Relaxed crystal structures

KZnAlN2 (P3m1), relaxed in r2SCAN:
{"group": "P3m1", "cell": {"a": 3.343, "c": 6.977}, "sites": [["K", "1a", 0, 0, 0], ["Zn", "1b", "1/3", "2/3", 0.6566], ["N", "1b", "1/3", "2/3", 0.3148], ["Al", "1c", "2/3", "1/3", 0.3898], ["N", "1c", "2/3", "1/3", 0.6697]]}

NaZnGaN2 (P3m1), relaxed in r2SCAN:
{"group": "P3m1", "cell": {"a": 3.337, "c": 6.367}, "sites": [["Na", "1a", 0, 0, 0], ["Zn", "1b", "1/3", "2/3", 0.6754], ["N", "1b", "1/3", "2/3", 0.2661], ["Ga", "1c", "2/3", "1/3", 0.3622], ["N", "1c", "2/3", "1/3", 0.6819]]}

RbZnAlP2 (P63mc), relaxed in r2SCAN:
{"group": "P6_3mc", "cell": {"a": 4.005, "c": 16.483}, "sites": [["Rb", "2a", 0, 0, 0], ["Zn", "2b", "1/3", "2/3", 0.3208], ["P", "2b", "1/3", "2/3", 0.1555], ["Al", "2b", "1/3", "2/3", 0.7034], ["P", "2b", "1/3", "2/3", 0.8488]]}

RbZnAlP2 (P3m1), relaxed in r2SCAN:
{"group": "P3m1", "cell": {"a": 4.008, "c": 8.236}, "sites": [["Rb", "1a", 0, 0, 0], ["Zn", "1b", "1/3", "2/3", 0.6418], ["P", "1b", "1/3", "2/3", 0.3109], ["Al", "1c", "2/3", "1/3", 0.4066], ["P", "1c", "2/3", "1/3", 0.6976]]}

RbZnAlP2 (I-4m2), relaxed in r2SCAN:
{"group": "I-4m2", "cell": {"a": 3.978, "c": 14.501}, "sites": [["Rb", "2a", 0, 0, 0], ["Zn", "2c", 0, 0.5, 0.25], ["Al", "2d", 0, 0.5, 0.75], ["P", "4e", 0, 0, 0.3469]]}

RbZnAlP2 (Pnma), relaxed in r2SCAN:
{"group": "Pnma", "cell": {"a": 9.853, "b": 4.039, "c": 10.93}, "sites": [["Rb", "4c", 0.2392, 0.25, 0.3224], ["Zn", "4c", 0.0473, 0.25, 0.6127], ["Al", "4c", 0.1097, 0.25, 0.0463], ["P", "4c", 0.4814, 0.25, 0.6442], ["P", "4c", 0.3537, 0.25, 0.0432]]}

RbZnAlP2 (Cccm), relaxed in r2SCAN:
{"group": "Cccm", "cell": {"a": 14.439, "b": 5.638, "c": 5.668}, "sites": [["Rb", "4f", 0.25, 0.75, 0], ["Al", "4a", 0, 0, 0.25], ["Zn", "4b", 0, 0.5, 0.25], ["P", "8l", 0.0967, 0.2381, 0]]}
